Relaxed structures: Fm-3m Al(100) on Fddd BaAu2P4(111)

8 cells of Al(100) on 1 of BaAu2P4(111), with [01-1] along [1-10]; the film is strained by +2.9% and −4.8% in the plane and +1.5% along its normal. The learned potential PET-MAD placed the film on the substrate, for up to three pairs of terminations. DFT then relaxed up to 6 Å on each side of the interface, with the rest of the substrate held and the rest of the film rigid, and the same atoms of each slab alone.

The interface (48 Al, 20 Au, 10 Ba and 40 P atoms), relaxed in r2SCAN+rVV10:
118
Lattice="5.5135 0 0 1.9262 11.2427 0 0 0 50.4" pbc="T T F"
Au 3.5 3.47 6.619
P 3.28 9.191 6.798
Ba 6.294 5.091 7.457
Au 6.766 8.537 7.597
P 0.468 1.194 8.143
P 4.553 8.512 8.307
P 3.22 3.056 8.932
P 2.473 1.011 8.956
P 3.869 6.628 9.202
P 5.318 2.824 9.455
Au 1.726 6.766 10.138
Ba 6.921 10.262 10.544
P 5.085 6.342 10.99
Au 2.302 0.798 11.329
Au 5.156 2.35 11.741
Ba 2.456 4.302 12.188
P 4.622 8.168 12.167
Au 2.456 7.777 13.023
P 2.228 0.104 13.589
P 5.804 7.736 13.964
P 4.984 2.091 14.066
P 6.272 11.213 14.143
P 5.453 5.568 14.245
P 1.589 1.957 14.621
Au 3.287 5.527 15.186
P 1.121 5.135 16.042
Ba 3.287 9.002 16.022
Au 6.044 10.841 16.464
Au 1.361 1.234 16.857
Ba 4.117 3.073 17.299
P 6.283 6.939 17.279
Au 4.117 6.548 18.135
P 5.815 10.118 18.7
P 1.952 6.507 19.076
P 1.132 0.861 19.178
P 2.42 9.984 19.255
P 1.6 4.338 19.357
P 3.251 0.728 19.732
Au 4.948 4.298 20.298
Ba 4.948 7.773 21.133
P 2.782 3.906 21.154
Au 2.191 9.612 21.576
Au 3.022 0.004 21.969
Ba 5.779 1.844 22.411
P 2.431 5.71 22.39
Au 5.779 5.318 23.247
P 1.962 8.888 23.812
P 3.613 5.278 24.187
P 4.719 10.875 24.29
P 4.081 8.755 24.366
P 3.261 3.109 24.468
P 6.838 10.741 24.844
Au 1.096 3.069 25.409
Ba 6.609 6.543 26.245
P 4.443 2.677 26.266
Au 3.939 8.531 26.708
Au 6.789 10.059 27.12
P 3.932 4.449 27.498
Ba 2.173 0.641 27.702
Au 1.722 3.931 28.255
P 3.852 8.031 28.987
P 5.115 4.061 29.306
P 6.588 9.814 29.485
P 5.916 7.702 29.621
P 4.371 2.055 29.962
P 3.176 9.844 30.079
Ba 2.716 5.63 30.696
Au 2.356 2.203 31.199
P 5.592 1.986 31.783
Au 5.554 7.509 32.058
Al 3.736 9.324 32.422
Al 4.927 0.434 33.493
Al 2.228 0.527 33.526
Al 4.748 3.499 33.518
Al 2.068 3.452 33.597
Al 6.843 8.985 33.651
Al 1.54 6.17 33.764
Al 4.278 6.202 33.764
Al 0.697 1.946 35.492
Al 3.469 1.957 35.53
Al 2.931 7.666 35.639
Al 5.489 10.346 35.613
Al 2.788 10.383 35.556
Al 5.863 4.76 35.69
Al 5.664 7.582 35.725
Al 3.117 4.766 35.76
Al 4.862 0.551 37.614
Al 2.1 0.572 37.658
Al 1.833 3.346 37.698
Al 4.596 3.34 37.698
Al 1.661 6.203 37.71
Al 4.413 6.198 37.734
Al 4.206 9.01 37.708
Al 6.979 9.003 37.707
Al 0.593 1.969 39.718
Al 3.35 1.969 39.718
Al 3.142 4.779 39.718
Al 5.899 4.779 39.718
Al 2.935 7.59 39.718
Al 5.692 7.59 39.718
Al 2.727 10.401 39.718
Al 5.484 10.401 39.718
Al 2.074 0.565 41.75
Al 4.83 0.565 41.75
Al 1.866 3.376 41.75
Al 4.623 3.376 41.75
Al 1.658 6.187 41.75
Al 4.415 6.187 41.75
Al 4.207 8.997 41.75
Al 6.964 8.997 41.75
Al 0.591 1.969 43.806
Al 3.348 1.969 43.806
Al 3.14 4.779 43.806
Al 5.897 4.779 43.806
Al 2.933 7.59 43.806
Al 5.689 7.59 43.806
Al 2.725 10.401 43.806
Al 5.482 10.401 43.806

The slab of Fddd BaAu2P4(111) alone (20 Au, 10 Ba and 40 P atoms), relaxed in r2SCAN+rVV10:
70
Lattice="5.5135 0 0 1.9262 11.2427 0 0 0 38.4" pbc="T T F"
Au 3.5 3.47 6.605
P 3.28 9.191 6.784
Ba 6.294 5.091 7.443
Au 6.766 8.537 7.583
P 0.468 1.194 8.129
P 4.553 8.512 8.293
P 2.473 1.011 8.942
P 3.22 3.056 8.918
P 3.869 6.628 9.187
P 5.318 2.824 9.44
Au 1.726 6.766 10.124
Ba 6.921 10.262 10.529
P 5.085 6.342 10.975
Au 2.302 0.798 11.314
Au 5.156 2.35 11.727
Ba 2.456 4.302 12.173
P 4.622 8.168 12.153
Au 2.456 7.777 13.009
P 2.228 0.104 13.574
P 5.804 7.736 13.95
P 4.984 2.091 14.052
P 6.272 11.213 14.129
P 5.453 5.568 14.231
P 1.589 1.957 14.606
Au 3.287 5.527 15.171
P 1.121 5.135 16.028
Ba 3.287 9.002 16.007
Au 6.044 10.841 16.449
Au 1.361 1.234 16.843
Ba 4.117 3.073 17.285
P 6.283 6.939 17.264
Au 4.117 6.548 18.12
P 5.815 10.118 18.686
P 1.952 6.507 19.061
P 1.132 0.861 19.163
P 2.42 9.984 19.24
P 1.6 4.338 19.342
P 3.251 0.728 19.718
Au 4.948 4.298 20.283
P 2.782 3.906 21.139
Ba 4.948 7.773 21.119
Au 2.191 9.612 21.561
Au 3.022 0.004 21.954
Ba 5.779 1.844 22.397
P 2.431 5.71 22.376
Au 5.779 5.318 23.232
P 1.962 8.888 23.797
P 3.613 5.278 24.173
P 4.719 10.875 24.275
P 4.081 8.755 24.352
P 3.261 3.109 24.454
P 6.838 10.741 24.829
Au 1.096 3.069 25.395
Ba 6.609 6.543 26.23
P 4.443 2.677 26.251
Au 3.88 8.467 26.677
Au 6.684 9.989 27.078
P 4.04 4.53 27.424
Ba 2.023 0.592 27.747
Au 1.886 4.109 28.284
P 3.704 7.949 28.957
P 5.245 4.23 29.212
P 5.818 7.725 29.394
P 6.507 9.803 29.463
P 4.578 2.311 30.019
P 3.049 9.704 30.157
Au 2.372 2.223 30.662
Ba 2.833 5.682 30.999
P 0.347 1.43 31.406
Au 5.597 7.381 31.743

The strained slab of Fm-3m Al(100) alone (48 Al atoms), relaxed in r2SCAN+rVV10:
48
Lattice="5.5135 0 0 1.9262 11.2427 0 0 0 24" pbc="T T F"
Al 2.073 0.553 6.891
Al 4.83 0.553 6.891
Al 1.865 3.364 6.891
Al 4.622 3.364 6.891
Al 1.658 6.175 6.891
Al 4.414 6.175 6.891
Al 4.207 8.985 6.891
Al 6.964 8.985 6.891
Al 0.591 1.959 8.933
Al 3.348 1.959 8.933
Al 3.14 4.769 8.933
Al 5.897 4.769 8.933
Al 2.932 7.58 8.933
Al 5.689 7.58 8.933
Al 2.725 10.391 8.933
Al 5.481 10.391 8.933
Al 2.075 0.553 10.999
Al 4.831 0.553 10.999
Al 1.867 3.364 10.999
Al 4.624 3.364 10.999
Al 1.659 6.174 10.999
Al 4.416 6.174 10.999
Al 4.208 8.985 10.999
Al 6.965 8.985 10.999
Al 0.593 1.958 13.017
Al 3.35 1.958 13.017
Al 3.143 4.768 13.017
Al 5.899 4.768 13.017
Al 2.935 7.579 13.017
Al 5.692 7.579 13.017
Al 2.727 10.39 13.017
Al 5.484 10.39 13.017
Al 2.074 0.554 15.049
Al 4.83 0.554 15.049
Al 1.866 3.365 15.049
Al 4.623 3.365 15.049
Al 1.658 6.176 15.049
Al 4.415 6.176 15.049
Al 4.207 8.986 15.049
Al 6.964 8.986 15.049
Al 0.591 1.958 17.105
Al 3.348 1.958 17.105
Al 3.14 4.768 17.105
Al 5.897 4.768 17.105
Al 2.933 7.579 17.105
Al 5.689 7.579 17.105
Al 2.725 10.39 17.105
Al 5.482 10.39 17.105

The interface (48 Al, 20 Au, 10 Ba and 40 P atoms), relaxed in r2SCAN+rVV10:
118
Lattice="5.5135 0 0 1.9262 11.2427 0 0 0 51.2" pbc="T T F"
Au 0.475 2.021 6.761
P 3.309 9.566 7.395
Ba 6.408 5.315 7.902
Au 6.781 8.837 8.114
P 4.582 8.834 8.898
P 0.467 1.458 8.971
P 3.194 3.546 9.312
P 2.58 1.452 9.484
P 3.921 6.835 9.556
P 5.243 3.307 9.978
Au 1.791 6.881 10.564
Ba 6.9 10.236 11.232
P 5.125 6.404 11.344
Au 2.292 0.895 11.765
Au 5.155 2.462 12.168
Ba 2.456 4.302 12.597
P 4.622 8.168 12.576
Au 2.456 7.777 13.433
P 2.228 0.104 13.998
P 5.804 7.736 14.374
P 4.984 2.091 14.476
P 6.272 11.213 14.553
P 5.453 5.568 14.655
P 1.589 1.957 15.03
Au 3.287 5.527 15.595
Ba 3.287 9.002 16.431
P 1.121 5.135 16.452
Au 6.044 10.841 16.873
Au 1.361 1.234 17.267
Ba 4.117 3.073 17.709
P 6.283 6.939 17.688
Au 4.117 6.548 18.544
P 5.815 10.118 19.11
P 1.952 6.507 19.485
P 1.132 0.861 19.587
P 2.42 9.984 19.664
P 1.6 4.338 19.766
P 3.251 0.728 20.142
Au 4.948 4.298 20.707
Ba 4.948 7.773 21.543
P 2.782 3.906 21.563
Au 2.191 9.612 21.985
Au 3.022 0.004 22.378
Ba 5.779 1.844 22.82
P 2.431 5.71 22.8
Au 5.779 5.318 23.656
P 1.962 8.888 24.221
P 3.613 5.278 24.597
P 4.719 10.875 24.699
P 4.081 8.755 24.776
P 3.261 3.109 24.878
P 6.838 10.741 25.253
Au 1.096 3.069 25.819
P 4.443 2.677 26.675
Ba 6.609 6.543 26.654
Au 3.896 8.427 27.082
Au 6.729 9.985 27.486
Ba 2.132 0.602 28.046
P 3.909 4.361 28.035
Au 1.705 3.869 28.798
P 3.818 7.756 29.312
P 5.087 3.935 29.849
P 6.508 9.553 29.797
P 5.88 7.446 29.889
P 3.118 9.61 30.302
P 4.42 1.867 30.428
Ba 2.657 5.667 31.293
Au 2.365 1.92 31.557
P 5.662 1.468 32.2
Au 3.204 9.195 32.64
Al 7.159 10.881 33.864
Al 2.323 2.462 34.163
Al 5.013 2.598 34.206
Al 4.48 10.816 34.19
Al 4.843 5.265 34.323
Al 1.832 7.917 34.307
Al 4.665 7.934 34.256
Al 2.066 5.186 34.498
Al 1.01 0.94 36.085
Al 3.788 1.002 36.175
Al 5.952 9.433 36.222
Al 0.784 3.76 36.333
Al 3.176 9.418 36.279
Al 3.552 3.818 36.354
Al 6.11 6.6 36.383
Al 3.373 6.659 36.364
Al 2.251 2.365 38.317
Al 5.009 2.388 38.34
Al 4.439 10.846 38.332
Al 7.194 10.84 38.297
Al 2.073 5.207 38.38
Al 4.829 5.226 38.394
Al 1.888 8.04 38.374
Al 4.644 8.061 38.362
Al 1.013 0.998 40.376
Al 3.77 0.998 40.376
Al 0.806 3.809 40.376
Al 3.562 3.809 40.376
Al 3.355 6.619 40.376
Al 6.112 6.619 40.376
Al 3.147 9.43 40.376
Al 5.904 9.43 40.376
Al 2.286 2.405 42.409
Al 5.043 2.405 42.409
Al 2.078 5.216 42.409
Al 4.835 5.216 42.409
Al 1.871 8.027 42.409
Al 4.628 8.027 42.409
Al 4.42 10.837 42.409
Al 7.177 10.837 42.409
Al 1.011 0.998 44.464
Al 3.768 0.998 44.464
Al 0.803 3.809 44.464
Al 3.56 3.809 44.464
Al 3.353 6.619 44.464
Al 6.109 6.619 44.464
Al 3.145 9.43 44.464
Al 5.902 9.43 44.464

The slab of Fddd BaAu2P4(111) alone (20 Au, 10 Ba and 40 P atoms), relaxed in r2SCAN+rVV10:
70
Lattice="5.5135 0 0 1.9262 11.2427 0 0 0 40.32" pbc="T T F"
Au 0.475 2.021 7.292
P 3.309 9.566 7.926
Ba 6.408 5.315 8.434
Au 6.781 8.837 8.645
P 4.582 8.834 9.429
P 0.467 1.458 9.503
P 3.194 3.546 9.843
P 2.58 1.452 10.016
P 3.921 6.835 10.087
P 5.243 3.307 10.51
Au 1.791 6.881 11.096
Ba 6.9 10.236 11.764
P 5.125 6.404 11.876
Au 2.292 0.895 12.296
Au 5.155 2.462 12.7
Ba 2.456 4.302 13.129
P 4.622 8.168 13.108
Au 2.456 7.777 13.964
P 2.228 0.104 14.53
P 5.804 7.736 14.905
P 4.984 2.091 15.007
P 6.272 11.213 15.084
P 5.453 5.568 15.186
P 1.589 1.957 15.562
Au 3.287 5.527 16.127
P 1.121 5.135 16.983
Ba 3.287 9.002 16.962
Au 6.044 10.841 17.405
Au 1.361 1.234 17.798
Ba 4.117 3.073 18.24
P 6.283 6.939 18.22
Au 4.117 6.548 19.076
P 5.815 10.118 19.641
P 1.952 6.507 20.017
P 1.132 0.861 20.119
P 2.42 9.984 20.195
P 1.6 4.338 20.298
P 3.251 0.728 20.673
Au 4.948 4.298 21.238
P 2.782 3.906 22.095
Ba 4.948 7.773 22.074
Au 2.191 9.612 22.516
Au 3.022 0.004 22.91
P 2.431 5.71 23.331
Ba 5.779 1.844 23.352
Au 5.779 5.318 24.187
P 1.962 8.888 24.753
P 3.613 5.278 25.128
P 4.719 10.875 25.23
P 4.081 8.755 25.307
P 3.261 3.109 25.409
P 6.838 10.741 25.785
Au 1.096 3.069 26.35
P 4.443 2.677 27.206
Ba 6.609 6.543 27.186
Au 3.889 8.411 27.622
Au 6.739 9.981 28.032
P 4.002 4.479 28.418
Ba 2.091 0.608 28.551
Au 1.822 4.004 29.204
P 3.792 7.616 29.835
P 5.194 4.079 30.199
P 6.474 9.479 30.339
P 5.863 7.369 30.427
P 3.077 9.472 30.809
P 4.529 2.109 30.907
Au 2.322 2.063 31.58
Ba 2.664 5.553 31.863
P 0.298 1.299 32.355
Au 3.158 8.765 32.992

The interface (48 Al, 20 Au, 10 Ba and 40 P atoms), relaxed in r2SCAN+rVV10:
118
Lattice="5.5135 0 0 1.9262 11.2427 0 0 0 51.2" pbc="T T F"
Ba 3.819 0.257 6.765
Au 3.313 3.715 7.136
P 3.291 9.38 7.1
Au 6.753 8.671 7.929
P 0.64 1.189 8.649
P 4.542 8.723 8.711
P 2.655 1.099 9.425
P 3.421 3.193 9.355
P 3.82 6.772 9.416
P 5.539 2.981 9.778
Au 1.653 6.793 10.275
Ba 7.093 10.14 11.064
P 5.033 6.391 11.193
Au 2.43 0.801 11.712
Au 5.19 2.382 12.041
Ba 2.456 4.302 12.507
P 4.622 8.168 12.486
Au 2.456 7.777 13.342
P 2.228 0.104 13.908
P 5.804 7.736 14.283
P 4.984 2.091 14.385
P 6.272 11.213 14.462
P 5.453 5.568 14.564
P 1.589 1.957 14.94
Au 3.287 5.527 15.505
Ba 3.287 9.002 16.34
P 1.121 5.135 16.361
Au 6.044 10.841 16.783
Au 1.361 1.234 17.176
Ba 4.117 3.073 17.618
P 6.283 6.939 17.598
Au 4.117 6.548 18.454
P 5.815 10.118 19.019
P 1.952 6.507 19.395
P 1.132 0.861 19.497
P 2.42 9.984 19.574
P 1.6 4.338 19.676
P 3.251 0.728 20.051
Au 4.948 4.298 20.617
P 2.782 3.906 21.473
Ba 4.948 7.773 21.452
Au 2.191 9.612 21.894
Au 3.022 0.004 22.288
Ba 5.779 1.844 22.73
P 2.431 5.71 22.709
Au 5.779 5.318 23.566
P 1.962 8.888 24.131
P 3.613 5.278 24.506
P 4.719 10.875 24.608
P 4.081 8.755 24.685
P 3.261 3.109 24.787
P 6.838 10.741 25.163
Au 1.096 3.069 25.728
P 4.443 2.677 26.584
Ba 6.609 6.543 26.564
Au 3.929 8.326 27.049
Au 6.61 9.8 27.239
Ba 1.949 0.633 27.723
P 3.925 4.413 27.903
Au 1.785 3.958 28.834
P 3.652 7.582 29.317
P 6.461 9.216 29.422
P 5.13 4.228 29.725
P 5.699 7.262 30.068
P 2.92 9.481 30.173
P 4.293 2.342 30.536
Au 2.198 2.605 31.56
Ba 5.276 10.759 31.601
P 5.558 2.005 32.314
Au 5.87 7.438 32.518
Al 1.886 6.066 34.118
Al 1.794 8.933 34.144
Al 2.281 3.286 34.156
Al 4.969 3.347 34.234
Al 4.59 6.011 34.199
Al 5.223 0.426 34.267
Al 4.506 8.829 34.315
Al 2.429 0.418 34.547
Al 6.226 4.706 36.231
Al 3.198 7.452 36.24
Al 0.949 1.908 36.254
Al 3.727 1.897 36.294
Al 3.449 4.684 36.311
Al 5.982 7.455 36.278
Al 5.818 10.221 36.338
Al 3.016 10.231 36.367
Al 5.164 0.458 38.347
Al 4.946 3.291 38.347
Al 2.408 0.451 38.359
Al 2.183 3.248 38.353
Al 1.976 6.065 38.359
Al 4.732 6.09 38.355
Al 1.757 8.846 38.38
Al 4.509 8.864 38.367
Al 0.913 1.852 40.38
Al 3.67 1.852 40.38
Al 3.462 4.662 40.38
Al 6.219 4.662 40.38
Al 3.255 7.473 40.38
Al 6.011 7.473 40.38
Al 3.047 10.284 40.38
Al 5.804 10.284 40.38
Al 2.393 0.448 42.412
Al 5.15 0.448 42.412
Al 2.186 3.259 42.412
Al 4.942 3.259 42.412
Al 1.978 6.069 42.412
Al 4.735 6.069 42.412
Al 1.77 8.88 42.412
Al 4.527 8.88 42.412
Al 0.911 1.852 44.468
Al 3.667 1.852 44.468
Al 3.46 4.662 44.468
Al 6.217 4.662 44.468
Al 3.252 7.473 44.468
Al 6.009 7.473 44.468
Al 3.045 10.284 44.468
Al 5.801 10.284 44.468

The slab of Fddd BaAu2P4(111) alone (20 Au, 10 Ba and 40 P atoms), relaxed in r2SCAN+rVV10:
70
Lattice="5.5135 0 0 1.9262 11.2427 0 0 0 40.32" pbc="T T F"
Ba 3.819 0.257 7.397
P 3.291 9.38 7.732
Au 3.313 3.715 7.769
Au 6.753 8.671 8.561
P 0.64 1.189 9.281
P 4.542 8.723 9.344
P 3.421 3.193 9.987
P 3.82 6.772 10.049
P 2.655 1.099 10.058
P 5.539 2.981 10.41
Au 1.653 6.793 10.908
Ba 7.093 10.14 11.697
P 5.033 6.391 11.826
Au 2.43 0.801 12.344
Au 5.19 2.382 12.673
Ba 2.456 4.302 13.139
P 4.622 8.168 13.119
Au 2.456 7.777 13.975
P 2.228 0.104 14.54
P 5.804 7.736 14.916
P 4.984 2.091 15.018
P 6.272 11.213 15.095
P 5.453 5.568 15.197
P 1.589 1.957 15.572
Au 3.287 5.527 16.137
P 1.121 5.135 16.994
Ba 3.287 9.002 16.973
Au 6.044 10.841 17.415
Au 1.361 1.234 17.809
P 6.283 6.939 18.23
Ba 4.117 3.073 18.251
Au 4.117 6.548 19.086
P 5.815 10.118 19.652
P 1.952 6.507 20.027
P 1.132 0.861 20.129
P 2.42 9.984 20.206
P 1.6 4.338 20.308
P 3.251 0.728 20.684
Au 4.948 4.298 21.249
P 2.782 3.906 22.105
Ba 4.948 7.773 22.085
Au 2.191 9.612 22.527
Au 3.022 0.004 22.92
P 2.431 5.71 23.342
Ba 5.779 1.844 23.363
Au 5.779 5.318 24.198
P 1.962 8.888 24.763
P 3.613 5.278 25.139
P 4.719 10.875 25.241
P 4.081 8.755 25.318
P 3.261 3.109 25.42
P 6.838 10.741 25.795
Au 1.096 3.069 26.361
P 4.443 2.677 27.217
Ba 6.609 6.543 27.196
Au 3.877 8.422 27.66
Au 6.581 9.992 27.984
P 4.035 4.459 28.494
Ba 1.895 0.683 28.573
Au 1.884 4.056 29.386
P 3.514 7.75 29.915
P 5.228 4.122 30.289
P 5.629 7.573 30.342
P 6.364 9.662 30.279
P 4.606 2.08 30.864
P 2.9 9.592 30.96
Au 2.372 2.075 31.604
P 0.293 1.439 32.505
Au 5.768 7.209 32.606
Ba 5.196 10.565 32.92
